Relaxed surfaces of Ta7Ba8O24 (P-3m1)

Miller indices refer to the conventional cell with roughly a = 5.8 Å, c = 19.0 Å. A slab's termination, or an adsorbate's site, needn't be the most stable one. Unless it was free, the lattice is the bulk crystal's, which may come from another functional.

A (0001) slab (8 Ba, 24 O and 7 Ta atoms), relaxed in r2SCAN:
39
Lattice="5.7954 0 0 -2.8977 5.0189 0 0 0 33.1133" pbc="T T F"
Ba 0 3.346 8.14
O 1.409 0.813 8.427
O 4.387 0.813 8.427
O 2.898 3.392 8.427
Ta 0 0 9.288
Ba 2.898 1.673 10.423
O 0 1.703 10.754
O -1.423 4.168 10.754
O 1.423 4.168 10.754
Ta 0 3.346 11.822
Ba 0 0 12.959
O -1.436 2.517 13.062
O 1.436 2.517 13.062
O 0 5.004 13.062
Ta 2.898 1.673 14.216
O 1.455 0.84 15.381
O 4.34 0.84 15.381
Ba 0 3.346 15.369
O 2.898 3.338 15.381
Ta 0 0 16.557
O 0 1.681 17.732
Ba 2.898 1.673 17.744
O -1.442 4.179 17.732
O 1.442 4.179 17.732
Ta 0 3.346 18.897
O 2.898 0.015 20.052
O 1.462 2.502 20.052
O 4.333 2.502 20.052
Ba 0 0 20.154
Ta 2.898 1.673 21.292
O 1.474 0.851 22.36
O 4.321 0.851 22.36
O 2.898 3.316 22.36
Ba 0 3.346 22.69
Ta 0 0 23.826
O 0 1.627 24.686
O -1.489 4.206 24.686
O 1.489 4.206 24.686
Ba 2.898 1.673 24.973
